Relaxed structures from a DFT study of a regular Al-O bond near the interface of amorphous Al2O3 on bixbyite In2O3(001)

They can include metastable forms and reference structures, such as a clean host or a free molecule. Learned potentials proposed many of the starting structures, and made any amorphous part.

A reaction's end (Al44H2In48O138), relaxed in r2SCAN:
232
Lattice="10.1571 0 0 0 10.1571 0 0 0 26.5713" pbc="T T T"
O 6.535 3.997 0.137
O 1.938 4.524 0.186
O 3.857 9.407 0.331
In 2.637 7.711 0.916
In 0.079 4.936 1.024
In 7.868 2.658 1.137
In 7.582 7.711 1.134
In 0.197 9.787 1.064
In 2.697 2.799 1.176
In 5.295 5.39 1.186
In 5.256 0.526 1.251
O 9.303 1.206 2.095
O 1.175 6.405 2.124
O 6.296 9.065 2.125
O 4.186 4.002 2.219
O 3.981 6.759 2.297
O 1.708 9.127 2.402
O 3.64 1.321 2.525
O 8.749 4.117 2.474
O 6.753 6.292 2.497
O 9.057 8.621 2.459
O 6.487 1.703 2.625
O 1.369 3.611 2.639
In 7.819 0.095 3.317
In 2.643 5.22 3.294
In 0.477 7.737 3.638
In 5.501 7.722 3.642
In 4.906 2.66 3.745
In 9.979 2.661 3.662
In 2.653 0.137 3.966
In 7.786 5.208 4.033
O 4.002 8.707 4.735
O 1.349 1.698 4.821
O 6.439 3.663 4.814
O 9.102 6.792 4.79
O 6.785 9.168 4.839
O 8.741 1.256 4.858
O 3.653 4.13 4.896
O 1.731 6.341 4.869
O 9.212 4.021 5.249
O 6.32 6.425 5.221
O 1.25 9.1 5.198
O 4.093 1.32 5.263
In 0.159 0.493 6.208
In 2.691 2.699 6.212
In 7.783 2.689 6.213
In 5.225 4.888 6.224
In 0.161 5.576 6.21
In 2.676 7.77 6.198
In 7.758 7.768 6.191
In 5.234 9.957 6.182
O 6.34 1.359 7.165
O 1.28 4.049 7.205
O 4.109 6.436 7.184
O 9.19 9.115 7.154
O 8.746 6.362 7.544
O 3.651 9.204 7.527
O 1.727 1.282 7.574
O 9.128 1.731 7.633
O 6.813 4.125 7.552
O 1.35 6.814 7.639
O 6.421 8.749 7.605
O 4.034 3.658 7.665
In 7.763 0.166 8.377
In 2.7 5.246 8.424
In 4.88 7.795 8.729
In 9.968 7.795 8.741
In 0.515 2.709 8.752
In 5.593 2.711 8.764
In 2.706 0.182 9.089
In 7.791 5.254 9.082
O 6.441 6.838 9.815
O 6.822 1.295 9.923
O 4.038 1.755 9.935
O 9.149 3.686 9.865
O 1.351 8.779 9.868
O 8.743 9.228 9.908
O 1.742 4.14 9.993
O 3.658 6.389 9.956
O 1.281 1.391 10.349
O 6.39 4.073 10.307
O 9.225 6.45 10.325
O 4.117 9.168 10.297
In 5.228 0.545 11.303
In 7.829 2.725 11.262
In 0.187 4.91 11.303
In 5.28 5.63 11.265
In 2.708 7.844 11.278
In 7.754 7.81 11.259
In 0.141 10.028 11.272
In 2.701 2.705 11.355
O 4.162 4.067 12.201
O 6.312 9.15 12.214
O 1.288 6.458 12.331
O 9.224 1.409 12.377
O 6.462 1.821 12.603
O 8.817 4.133 12.64
O 6.83 6.377 12.58
O 9.124 8.817 12.597
O 1.718 9.235 12.639
O 4.065 6.916 12.669
O 1.431 3.693 12.811
O 3.652 1.349 12.854
In 7.715 0.154 13.412
In 2.8 5.322 13.414
In 4.989 2.782 13.806
In 0.442 7.799 13.757
In 10.024 2.764 13.938
In 5.543 7.783 13.907
In 7.939 5.34 14.125
In 2.57 0.112 14.277
O 8.946 7.077 14.748
O 4.163 4.511 14.868
O 6.97 9.021 14.868
O 6.779 3.592 15.018
O 4.167 9.077 15.002
O 1.056 1.429 15.099
O 8.685 1.125 15.211
O 5.798 1.314 15.181
O 2.201 6.295 15.242
O 6.292 6.237 15.268
O 9.411 4.228 15.381
O 1.152 8.925 15.432
Al 7.27 2.029 15.788
Al 7.914 8.027 15.912
Al 4.775 0.212 16.053
Al 10.126 0.15 16.101
Al 5.867 4.72 16.091
O 3.327 1.196 16.27
Al 3.154 4.991 16.316
O 1.728 3.888 16.386
H 8.305 6.12 16.637
Al 1.834 7.396 16.645
Al 1.904 2.097 16.763
Al 0.201 4.765 16.753
H 8.942 6.468 16.847
O 9.129 8.963 16.889
O 4.582 4.026 17.155
O 0.413 6.474 17.284
O 6.864 7.713 17.331
O 7.198 4.821 17.406
O 0.587 1.087 17.537
O 5.587 10.065 17.546
O 7.349 2.085 17.555
O 3.166 6.304 17.568
O 1.469 8.606 17.98
O 9.763 3.99 18.331
Al 7.323 6.343 18.306
Al 9.882 8.104 18.337
Al 7.959 3.543 18.397
O 2.369 2.804 18.526
Al 5.805 8.522 18.481
Al 4.104 3.213 18.62
Al 6.522 0.906 18.725
O 4.168 8.269 19.02
Al 0.704 0.71 19.282
Al 3.85 6.434 19.308
O 5.878 6.494 19.268
O 8.709 6.94 19.333
Al 2.55 8.768 19.342
O 4.981 1.833 19.411
Al 1.048 3.587 19.482
O 6.812 9.451 19.566
O 9.723 9.491 19.614
O 6.909 3.901 19.75
O 4.18 4.572 19.72
O 2.391 0.296 19.805
O 7.692 1.451 20.064
O 2.158 7.24 20.099
O 0.222 2.175 20.192
O 1.781 4.709 20.626
Al 5.891 5.257 20.616
Al 8.205 9.855 20.658
Al 3.913 1.008 20.793
Al 6.474 2.556 20.943
O 4.336 6.322 21.224
Al 8.472 6.806 21.174
Al 1.538 6.303 21.442
O 3.071 2.434 21.537
Al 3.603 4.231 21.501
Al 9.272 2.272 21.634
O 7.24 5.713 21.689
O 5.527 1.199 21.751
O 5.417 3.919 21.802
O 7.837 8.385 21.766
O 3.706 9.477 21.774
O 9.97 6.167 21.912
O 9.141 0.528 22.031
O 7.755 2.96 22.123
Al 3.978 7.717 22.228
O 0.186 3.389 22.564
O 2.325 7.308 22.742
O 1.455 0.933 22.949
Al 1.869 2.806 22.918
Al 6.885 4.208 23.1
O 2.767 4.477 23.07
Al 2.903 10.137 23.196
Al 9.913 4.983 23.345
Al 6.917 8.287 23.336
Al 10.132 0.043 23.405
Al 5.699 1.164 23.495
O 5.195 7.749 23.52
O 0.086 8.534 23.93
O 6.877 10.005 23.987
O 4.075 0.892 24.129
O 8.398 4.681 24.127
O 6.136 2.712 24.175
O 6.085 5.384 24.153
O 7.93 7.364 24.415
O 0.843 5.843 24.48
Al 1.72 7.63 24.475
O 2.486 9.278 24.621
O 1.675 3.003 24.689
O 9.462 1.008 24.79
Al 4.83 6.356 24.906
Al 2.395 4.781 25.02
Al 7.47 5.785 25.244
O 3.119 6.759 25.333
Al 7.896 0.319 25.388
Al 9.43 7.748 25.382
Al 0.441 2.175 25.608
Al 5.304 3.215 25.639
O 4.19 4.589 25.552
Al 3.199 0.408 25.747
O 6.035 6.736 26.278
O 0.864 8.023 26.297
O 8.594 9.115 26.309
O 4.214 1.949 26.436
O 6.912 1.153 26.519
O 8.783 6.313 26.515
O 1.566 1.081 26.552
O 9.569 3.175 26.563

A reaction's end (Al44H2In48O138), relaxed in r2SCAN:
232
Lattice="10.1571 0 0 0 10.1571 0 0 0 26.5713" pbc="T T T"
O 6.486 4.052 0.115
O 1.946 4.516 0.259
O 3.871 9.482 0.344
In 2.669 7.774 0.943
In 7.867 2.707 1.111
In 0.074 4.973 1.066
In 7.588 7.762 1.137
In 0.201 9.834 1.056
In 5.282 0.582 1.243
In 2.695 2.795 1.23
In 5.331 5.444 1.251
O 9.307 1.247 2.082
O 1.193 6.443 2.129
O 6.299 9.105 2.128
O 4.194 4.038 2.221
O 3.997 6.799 2.333
O 1.712 9.174 2.4
O 3.655 1.345 2.539
O 8.736 4.142 2.471
O 6.784 6.343 2.517
O 9.066 8.664 2.461
O 6.499 1.749 2.619
O 1.365 3.641 2.676
In 7.82 0.128 3.313
In 2.65 5.249 3.305
In 0.476 7.766 3.638
In 9.973 2.675 3.669
In 5.515 7.762 3.661
In 4.912 2.683 3.755
In 2.66 0.156 3.978
In 7.789 5.228 4.048
O 4 8.728 4.743
O 1.347 1.704 4.819
O 6.443 3.681 4.814
O 9.105 6.809 4.788
O 6.791 9.191 4.843
O 8.742 1.27 4.856
O 3.655 4.142 4.896
O 1.727 6.359 4.868
O 9.208 4.031 5.246
O 6.319 6.44 5.228
O 1.25 9.11 5.196
O 4.097 1.335 5.266
In 0.156 0.496 6.209
In 2.686 2.704 6.211
In 7.781 2.695 6.215
In 5.224 4.897 6.228
In 0.161 5.582 6.205
In 2.672 7.777 6.2
In 7.756 7.777 6.196
In 5.228 9.965 6.192
O 6.342 1.359 7.159
O 1.27 4.045 7.192
O 4.1 6.438 7.176
O 9.189 9.114 7.157
O 6.807 4.123 7.541
O 8.738 6.356 7.537
O 3.644 9.202 7.524
O 1.723 1.276 7.567
O 9.122 1.725 7.629
O 1.343 6.813 7.631
O 6.413 8.748 7.608
O 4.029 3.66 7.658
In 7.759 0.16 8.377
In 2.686 5.238 8.416
In 4.868 7.785 8.729
In 9.957 7.775 8.741
In 0.512 2.697 8.751
In 5.579 2.697 8.754
In 2.688 0.159 9.088
In 7.791 5.235 9.076
O 6.428 6.812 9.802
O 6.801 1.27 9.915
O 4.028 1.722 9.902
O 9.136 3.661 9.853
O 3.64 6.374 9.937
O 1.338 8.743 9.873
O 8.727 9.2 9.907
O 1.729 4.123 9.973
O 1.269 1.358 10.34
O 6.388 4.051 10.278
O 9.22 6.429 10.323
O 4.094 9.139 10.292
In 7.799 2.699 11.246
In 5.269 5.593 11.246
In 7.724 7.785 11.248
In 5.208 0.514 11.296
In 2.708 2.676 11.33
In 0.169 4.875 11.301
In 2.697 7.803 11.283
In 0.121 9.987 11.26
O 4.167 4.022 12.138
O 6.289 9.118 12.206
O 9.175 1.338 12.32
O 1.259 6.408 12.392
O 6.443 1.8 12.602
O 8.784 4.096 12.618
O 6.841 6.341 12.57
O 4.072 6.865 12.627
O 9.085 8.764 12.611
O 1.688 9.188 12.633
O 1.39 3.633 12.745
O 3.654 1.268 12.808
In 7.65 0.117 13.436
In 2.819 5.254 13.394
In 0.379 7.789 13.735
In 10.029 2.63 13.837
In 4.964 2.677 13.847
In 5.531 7.705 13.921
In 7.861 5.25 14.116
In 2.616 0.018 14.254
O 3.883 4.142 14.792
O 7.028 8.882 14.843
O 8.938 6.947 14.919
O 1.098 1.317 15.038
O 4.214 9.03 14.973
O 8.72 1.108 15.141
O 6.719 3.549 15.083
O 5.913 1.182 15.179
O 6.146 6.093 15.193
O 9.281 3.926 15.321
O 2.622 6.348 15.252
O 1.113 8.811 15.449
Al 7.332 2.014 15.782
H 9.813 6.468 15.864
Al 4.852 0.112 16.064
Al 10.142 0.165 16.052
Al 7.931 8.052 16.063
O 3.412 1.129 16.196
O 1.723 3.729 16.281
Al 6.058 4.731 16.256
Al 3.156 4.881 16.272
O 0.386 6.134 16.541
Al 0.145 4.416 16.614
Al 1.81 7.229 16.612
Al 1.998 2.001 16.698
O 9.031 9.213 16.916
O 4.665 4.086 17.132
H 8.867 7.035 17.344
O 6.716 7.668 17.287
O 7.446 4.925 17.406
O 0.684 1.037 17.504
O 7.341 2.083 17.559
O 5.507 9.966 17.636
O 2.783 5.995 17.701
O 1.286 8.291 18.026
O 9.806 3.904 18.276
Al 7.592 6.487 18.307
Al 7.987 3.54 18.404
Al 9.658 8.278 18.393
O 2.458 2.771 18.459
Al 4.181 3.209 18.577
Al 5.732 8.325 18.611
Al 6.512 0.833 18.725
O 4.023 7.981 18.947
Al 0.73 0.75 19.271
Al 2.458 8.659 19.333
O 5.006 1.829 19.407
Al 1.119 3.59 19.369
Al 3.315 6.193 19.431
O 6.219 6.625 19.409
O 8.869 7.034 19.542
O 6.784 9.406 19.605
O 9.682 9.625 19.616
O 2.401 0.225 19.733
O 6.927 3.901 19.733
O 4.281 4.565 19.673
O 7.69 1.438 20.072
O 0.287 2.22 20.176
O 1.88 4.863 20.301
O 2.066 7.306 20.353
Al 5.955 5.327 20.576
Al 8.176 9.855 20.701
Al 3.92 0.999 20.774
Al 6.47 2.569 20.928
O 4.274 6.274 21.216
Al 8.536 6.803 21.299
Al 3.689 4.245 21.438
O 3.084 2.471 21.506
Al 9.244 2.277 21.577
O 5.521 1.218 21.748
Al 1.633 6.159 21.685
O 5.44 3.951 21.794
O 7.286 5.681 21.763
O 7.858 8.395 21.838
O 3.714 9.503 21.774
O 9.151 0.549 22.038
O 10.025 6.111 22.038
O 7.743 2.957 22.119
Al 3.964 7.724 22.196
O 0.139 3.388 22.524
O 2.503 4.669 22.73
Al 1.82 2.852 22.823
O 1.477 0.972 22.94
O 2.388 7.348 22.892
Al 6.914 4.253 23.084
Al 2.919 0.001 23.209
Al 10.15 0.079 23.408
Al 9.925 4.947 23.426
Al 6.911 8.303 23.372
Al 5.716 1.196 23.491
O 5.187 7.753 23.504
O 0.092 8.571 23.956
O 6.879 10.031 24.003
O 4.092 0.928 24.129
O 6.146 2.741 24.169
O 8.403 4.667 24.189
O 6.097 5.402 24.178
O 7.925 7.374 24.451
O 1.664 3.133 24.607
O 0.84 5.863 24.575
Al 1.74 7.715 24.559
O 2.472 9.367 24.667
O 9.489 1.056 24.794
Al 4.812 6.379 24.896
Al 2.317 4.859 25.139
O 4.099 4.603 25.327
Al 7.463 5.788 25.28
Al 7.918 0.363 25.383
Al 9.428 7.774 25.395
O 3.122 6.831 25.466
Al 0.466 2.252 25.581
Al 5.263 3.29 25.579
Al 3.222 0.485 25.753
O 6.005 6.753 26.295
O 0.86 8.075 26.326
O 8.597 9.154 26.309
O 4.22 2.022 26.434
O 1.589 1.175 26.538
O 6.939 1.19 26.523
O 8.778 6.343 26.549
O 9.585 3.234 26.553

A reaction's end (Al44H2In48O138), relaxed in r2SCAN:
232
Lattice="10.1571 0 0 0 10.1571 0 0 0 26.5713" pbc="T T T"
O 6.578 4.009 0.128
O 1.967 4.525 0.196
O 3.878 9.413 0.329
In 2.658 7.716 0.92
In 0.101 4.935 1.024
In 7.888 2.664 1.145
In 7.597 7.708 1.136
In 0.212 9.791 1.073
In 2.716 2.795 1.182
In 5.3 5.385 1.169
In 5.272 0.53 1.254
O 9.312 1.207 2.099
O 1.187 6.408 2.122
O 6.31 9.065 2.124
O 4.203 4 2.222
O 3.993 6.755 2.296
O 1.72 9.123 2.405
O 3.649 1.317 2.527
O 8.764 4.123 2.475
O 6.758 6.29 2.491
O 9.068 8.623 2.459
O 6.497 1.705 2.627
O 1.378 3.608 2.641
In 7.824 0.093 3.32
In 2.651 5.219 3.293
In 0.48 7.731 3.64
In 5.503 7.721 3.638
In 9.984 2.665 3.668
In 4.908 2.655 3.75
In 2.654 0.136 3.97
In 7.782 5.207 4.031
O 3.998 8.701 4.735
O 1.345 1.692 4.821
O 6.435 3.663 4.814
O 9.097 6.792 4.79
O 6.781 9.168 4.84
O 8.739 1.256 4.859
O 3.649 4.125 4.896
O 1.728 6.335 4.868
O 9.203 4.018 5.249
O 6.312 6.423 5.218
O 1.243 9.097 5.197
O 4.086 1.317 5.265
In 0.147 0.486 6.21
In 2.679 2.695 6.213
In 7.771 2.686 6.214
In 5.213 4.889 6.223
In 0.148 5.575 6.21
In 2.666 7.766 6.199
In 7.746 7.766 6.194
In 5.223 9.95 6.186
O 6.327 1.354 7.164
O 1.263 4.044 7.198
O 4.095 6.433 7.187
O 9.174 9.112 7.162
O 6.794 4.12 7.547
O 8.725 6.356 7.543
O 3.632 9.202 7.529
O 1.708 1.278 7.572
O 9.109 1.723 7.633
O 1.33 6.814 7.637
O 6.403 8.743 7.609
O 4.016 3.659 7.662
In 7.742 0.163 8.384
In 2.678 5.243 8.423
In 4.853 7.796 8.738
In 9.943 7.787 8.746
In 0.489 2.706 8.75
In 5.567 2.705 8.759
In 2.673 0.171 9.091
In 7.758 5.253 9.08
O 6.408 6.836 9.825
O 6.787 1.289 9.925
O 4.005 1.747 9.921
O 9.112 3.678 9.856
O 1.319 8.767 9.876
O 8.714 9.22 9.921
O 1.705 4.138 9.979
O 3.623 6.391 9.957
O 1.245 1.376 10.345
O 6.354 4.076 10.295
O 9.185 6.447 10.324
O 4.079 9.162 10.305
In 5.185 0.548 11.308
In 2.667 2.699 11.337
In 7.781 2.729 11.259
In 0.137 4.898 11.295
In 5.241 5.626 11.27
In 2.67 7.835 11.289
In 7.718 7.806 11.268
In 0.107 10.011 11.285
O 4.123 4.061 12.17
O 6.272 9.152 12.214
O 1.228 6.449 12.34
O 9.176 1.394 12.36
O 6.412 1.837 12.606
O 8.75 4.139 12.63
O 6.788 6.384 12.598
O 9.084 8.793 12.628
O 4.016 6.901 12.679
O 1.67 9.214 12.653
O 3.607 1.336 12.839
O 1.361 3.673 12.761
In 7.663 0.161 13.404
In 2.729 5.298 13.396
In 4.919 2.784 13.821
In 0.393 7.772 13.789
In 9.98 2.753 13.909
In 5.495 7.78 13.918
In 7.868 5.334 14.141
In 2.536 0.105 14.27
O 3.89 4.338 14.836
O 8.898 7.022 14.836
O 6.955 9.004 14.86
O 6.713 3.61 15.047
O 4.141 9.102 14.993
O 1.057 1.456 15.097
O 8.671 1.161 15.179
O 5.787 1.303 15.159
O 2.141 6.326 15.247
O 9.341 4.182 15.34
O 6.111 6.196 15.258
O 1.095 8.943 15.444
Al 7.246 2.042 15.761
Al 7.977 8.103 15.905
Al 4.756 0.223 16.051
Al 10.124 0.223 16.088
Al 5.981 4.752 16.212
O 3.332 1.232 16.307
Al 3.08 4.992 16.304
O 1.624 3.929 16.431
Al 0.052 4.794 16.727
Al 1.671 7.356 16.65
Al 1.897 2.147 16.766
O 9.094 9.111 16.89
O 0.095 6.549 17.129
O 4.627 4.116 17.163
O 7.029 7.655 17.322
O 7.445 4.89 17.35
O 0.61 1.111 17.547
O 7.31 2.112 17.526
O 5.645 10.013 17.493
O 2.985 6.235 17.63
O 1.393 8.521 18.026
O 9.772 3.943 18.341
Al 9.777 8.177 18.313
Al 8.002 3.509 18.4
Al 7.426 6.323 18.354
Al 5.86 8.466 18.435
O 2.406 2.852 18.531
Al 4.14 3.241 18.607
Al 6.518 0.889 18.691
O 4.179 8.242 18.886
H 1.002 5.972 19.18
O 5.907 6.49 19.193
Al 0.721 0.733 19.291
H 0.296 5.796 19.303
Al 3.858 6.431 19.3
Al 2.572 8.752 19.297
O 4.988 1.825 19.373
O 8.715 7.005 19.399
Al 1.101 3.628 19.503
O 6.809 9.439 19.554
O 9.702 9.545 19.609
O 6.907 3.934 19.695
O 4.214 4.585 19.732
O 2.414 0.278 19.774
O 7.694 1.468 20.004
O 0.277 2.205 20.22
O 2.285 7.266 20.182
Al 5.907 5.288 20.607
O 1.892 4.667 20.748
Al 8.196 9.888 20.654
Al 3.951 0.997 20.776
Al 6.518 2.577 20.914
O 4.447 6.374 21.204
Al 8.505 6.845 21.227
Al 3.641 4.188 21.524
Al 1.598 6.304 21.487
O 3.119 2.397 21.561
O 5.583 1.208 21.727
Al 9.344 2.298 21.67
O 7.276 5.724 21.67
O 5.463 3.924 21.787
O 7.849 8.42 21.787
O 3.745 9.491 21.767
O 10.016 6.176 21.923
O 9.15 0.555 22.031
O 7.809 2.998 22.078
Al 4.021 7.732 22.218
O 0.243 3.4 22.609
O 2.391 7.292 22.777
O 1.471 0.931 22.946
Al 1.927 2.796 22.953
Al 6.915 4.225 23.084
O 2.877 4.431 23.134
Al 2.93 10.146 23.187
Al 10.147 0.044 23.401
Al 9.951 4.99 23.365
Al 6.931 8.312 23.355
Al 5.723 1.181 23.479
O 5.216 7.772 23.536
O 0.115 8.533 23.922
O 6.896 10.027 23.994
O 4.099 0.909 24.115
O 8.422 4.696 24.119
O 6.106 5.396 24.143
O 6.17 2.727 24.159
O 7.955 7.375 24.411
O 0.9 5.829 24.481
Al 1.76 7.634 24.497
O 2.517 9.289 24.616
O 1.721 2.98 24.72
O 9.484 1.011 24.788
Al 4.861 6.376 24.908
Al 2.446 4.768 25.037
Al 7.492 5.791 25.245
Al 7.916 0.335 25.394
O 3.156 6.77 25.363
Al 9.45 7.764 25.384
Al 0.465 2.168 25.619
Al 5.347 3.215 25.639
O 4.239 4.603 25.597
Al 3.223 0.417 25.744
O 6.069 6.745 26.276
O 0.889 8.026 26.288
O 8.612 9.127 26.311
O 4.239 1.953 26.432
O 6.926 1.171 26.517
O 8.81 6.321 26.508
O 1.584 1.072 26.565
O 9.591 3.175 26.563

A reaction's end (Al44H2In48O138), relaxed in r2SCAN:
232
Lattice="10.1571 0 0 0 10.1571 0 0 0 26.5713" pbc="T T T"
O 1.581 1.077 0.008
O 9.6 3.178 0.008
O 6.57 4.007 0.147
O 1.983 4.555 0.225
O 3.869 9.415 0.319
In 2.639 7.728 0.905
In 0.092 4.951 1.007
In 7.884 2.667 1.147
In 5.26 5.396 1.12
In 7.575 7.714 1.13
In 0.202 9.789 1.073
In 5.268 0.529 1.242
In 2.713 2.795 1.174
O 9.304 1.204 2.104
O 1.169 6.405 2.128
O 6.292 9.064 2.128
O 4.201 4.003 2.22
O 3.971 6.759 2.275
O 1.709 9.119 2.414
O 3.646 1.31 2.524
O 8.768 4.123 2.475
O 6.733 6.281 2.477
O 9.051 8.618 2.466
O 6.493 1.698 2.628
O 1.382 3.591 2.647
In 7.811 0.084 3.317
In 2.643 5.21 3.276
In 0.467 7.722 3.637
In 5.491 7.702 3.624
In 4.9 2.647 3.737
In 9.983 2.652 3.659
In 2.653 0.12 3.963
In 7.767 5.193 4.014
O 3.994 8.678 4.737
O 1.339 1.669 4.823
O 6.43 3.643 4.812
O 9.09 6.769 4.789
O 6.777 9.146 4.842
O 8.737 1.232 4.861
O 3.639 4.107 4.895
O 1.722 6.313 4.866
O 9.194 3.995 5.245
O 6.302 6.401 5.214
O 1.242 9.073 5.204
O 4.085 1.295 5.263
In 0.143 0.458 6.202
In 2.676 2.668 6.204
In 7.769 2.658 6.202
In 5.209 4.861 6.213
In 0.146 5.543 6.197
In 2.663 7.736 6.192
In 7.74 7.737 6.184
In 5.22 9.922 6.178
O 6.329 1.319 7.158
O 1.256 4.009 7.2
O 4.091 6.399 7.188
O 9.176 9.077 7.169
O 6.788 4.085 7.543
O 8.722 6.324 7.539
O 3.634 9.163 7.534
O 1.709 1.241 7.577
O 9.106 1.687 7.632
O 1.331 6.777 7.638
O 6.403 8.708 7.612
O 4.012 3.623 7.661
In 7.749 0.12 8.376
In 2.674 5.202 8.414
In 0.493 2.655 8.745
In 5.565 2.661 8.741
In 9.942 7.743 8.739
In 4.856 7.753 8.73
In 2.669 0.121 9.09
In 7.76 5.211 9.067
O 9.116 3.628 9.849
O 6.411 6.794 9.829
O 6.79 1.239 9.91
O 4.01 1.694 9.914
O 1.321 8.709 9.891
O 8.718 9.174 9.939
O 1.711 4.082 9.982
O 3.628 6.336 9.957
O 6.357 4.027 10.287
O 9.19 6.395 10.317
O 4.079 9.11 10.312
O 1.238 1.311 10.363
In 7.788 2.673 11.235
In 5.202 0.492 11.29
In 2.672 2.637 11.323
In 0.139 4.843 11.283
In 5.25 5.575 11.255
In 2.675 7.773 11.287
In 7.733 7.751 11.268
In 0.114 9.923 11.307
O 4.127 4.008 12.169
O 6.285 9.099 12.223
O 1.234 6.379 12.328
O 9.164 1.3 12.364
O 6.426 1.789 12.571
O 8.766 4.072 12.619
O 6.811 6.322 12.594
O 4.027 6.843 12.675
O 9.098 8.688 12.68
O 1.668 9.12 12.691
O 3.618 1.282 12.831
O 1.383 3.602 12.773
In 7.655 0.097 13.436
In 2.743 5.24 13.376
In 4.942 2.737 13.784
In 0.411 7.656 13.833
In 10.003 2.625 13.855
In 5.519 7.721 13.901
In 7.864 5.263 14.137
In 2.558 0.035 14.255
O 3.989 4.37 14.843
O 7.02 8.882 14.861
O 6.669 3.573 15.04
O 8.988 6.849 15.013
O 4.176 9.048 14.966
O 5.849 1.23 15.062
O 1.037 1.307 15.073
O 8.663 1.049 15.234
O 2.022 6.239 15.206
O 9.259 3.973 15.297
O 6.155 6.178 15.251
O 1.125 8.814 15.533
Al 7.261 2.016 15.752
Al 4.798 0.196 15.984
Al 7.964 7.974 15.97
Al 10.11 0.106 16.121
O 3.363 1.185 16.22
Al 5.893 4.723 16.177
O 1.642 3.775 16.29
Al 3.048 4.91 16.26
Al 0.049 4.509 16.616
Al 1.923 2.032 16.741
Al 1.701 7.328 16.651
O 9.118 8.953 16.968
O 4.565 4.114 17.219
O 0.302 6.177 17.286
O 7.34 4.931 17.357
O 6.919 7.634 17.357
O 5.725 10.126 17.418
O 0.651 1.013 17.535
O 7.244 2.169 17.505
O 2.99 6.205 17.509
O 9.691 3.82 18.21
H 0.536 6.011 18.227
O 1.327 8.33 18.167
Al 7.913 3.55 18.385
Al 7.279 6.322 18.431
Al 5.83 8.612 18.352
O 2.324 2.846 18.492
O 4.135 8.294 18.475
Al 9.715 8.344 18.601
Al 6.459 0.986 18.696
Al 4.036 3.289 18.699
Al 3.893 6.399 19.08
Al 0.736 0.818 19.318
O 5.765 6.515 19.323
Al 2.652 8.769 19.269
O 4.921 1.863 19.37
Al 0.97 3.689 19.392
O 8.643 7.019 19.372
O 6.708 9.522 19.57
O 9.565 9.798 19.592
O 6.883 4.025 19.716
O 2.407 0.285 19.752
O 4.035 4.646 19.818
O 7.643 1.552 19.976
O 1.293 5.208 20.102
O 0.28 2.277 20.227
O 2.875 7.33 20.299
H 0.46 7.905 20.509
Al 8.103 10.002 20.698
Al 3.963 1.066 20.821
Al 5.94 5.348 20.754
Al 6.574 2.627 20.958
Al 1.329 6.667 21.194
Al 8.562 6.916 21.263
O 3.14 2.537 21.539
O 5.616 1.243 21.734
Al 9.423 2.358 21.716
Al 3.837 4.343 21.727
O 7.331 5.792 21.707
O 4.545 6.076 21.683
O 3.773 9.534 21.73
O 5.571 3.875 21.833
O 7.82 8.49 21.77
O 9.137 0.624 22.046
O 7.886 3.046 22.089
O 9.953 6.196 22.065
Al 3.909 7.655 22.091
O 0.321 3.452 22.617
O 2.248 7.393 22.684
O 1.496 0.937 22.913
Al 1.975 2.813 22.978
Al 6.986 4.217 23.146
O 2.834 4.453 23.159
Al 2.934 10.093 23.174
Al 6.885 8.331 23.337
Al 10.153 0.068 23.392
Al 9.991 5.026 23.399
Al 5.715 1.184 23.491
O 5.154 7.838 23.495
O 0.085 8.568 23.94
O 6.888 10.043 23.997
O 4.077 0.916 24.094
O 6.124 5.404 24.146
O 6.19 2.723 24.178
O 8.457 4.697 24.174
O 7.929 7.408 24.406
Al 1.731 7.634 24.441
O 0.892 5.863 24.557
O 2.489 9.294 24.624
O 1.741 2.981 24.75
O 9.488 1.032 24.786
Al 4.873 6.447 24.829
Al 2.454 4.82 25.066
Al 7.494 5.827 25.243
O 3.152 6.766 25.291
Al 7.917 0.347 25.389
Al 9.436 7.788 25.384
Al 0.47 2.175 25.628
O 4.245 4.607 25.602
Al 3.207 0.421 25.734
Al 5.349 3.219 25.65
O 6.054 6.773 26.255
O 0.871 8.054 26.311
O 8.599 9.143 26.319
O 4.237 1.949 26.426
O 6.926 1.177 26.519
O 8.797 6.345 26.512
